Relaxed crystal structures

NiZn2 (P-3m1), relaxed in r2SCAN:
{"group": "P-3m1", "cell": {"a": 4.057, "c": 2.579}, "sites": [["Ni", "1a", 0, 0, 0], ["Zn", "2d", "1/3", "2/3", 0.3514]]}

NiZn2 (C2/m), relaxed in r2SCAN:
{"group": "C2/m", "cell": {"a": 7.374, "b": 6.999, "c": 6.024, "beta": 108.13}, "sites": [["Ni", "4i", 0.2219, 0, 0.4935], ["Ni", "4i", 0.4067, 0, 0.1466], ["Zn", "4i", 0.0855, 0, 0.8279], ["Zn", "8j", 0.1668, 0.2544, 0.1774], ["Zn", "4h", 0, 0.2902, 0.5]]}

NiZn2 (P-3), relaxed in r2SCAN:
{"group": "P-3", "cell": {"a": 7.036, "c": 2.582}, "sites": [["Ni", "1a", 0, 0, 0], ["Ni", "2d", "1/3", "2/3", 0.8841], ["Zn", "6g", 0.3459, 0.0254, 0.6731]]}

NiZn2 (Cmm2), relaxed in r2SCAN:
{"group": "Cmm2", "cell": {"a": 7.664, "b": 6.645, "c": 11.59}, "sites": [["Ni", "2a", 0, 0, 0], ["Zn", "2b", 0, 0.5, 0.0321], ["Zn", "4c", 0.25, 0.25, 0.0233], ["Ni", "4d", 0.2689, 0, 0.1897], ["Zn", "4e", 0, 0.211, 0.1817], ["Ni", "2a", 0, 0, 0.3572], ["Zn", "2b", 0, 0.5, 0.3483], ["Zn", "4c", 0.25, 0.25, 0.3484], ["Ni", "4d", 0.2576, 0, 0.5077], ["Zn", "4e", 0, 0.2394, 0.5199], ["Ni", "2a", 0, 0, 0.6848], ["Ni", "2b", 0, 0.5, 0.679], ["Zn", "4c", 0.25, 0.25, 0.6698], ["Zn", "4d", 0.2355, 0, 0.8423], ["Zn", "4e", 0, 0.2677, 0.846]]}
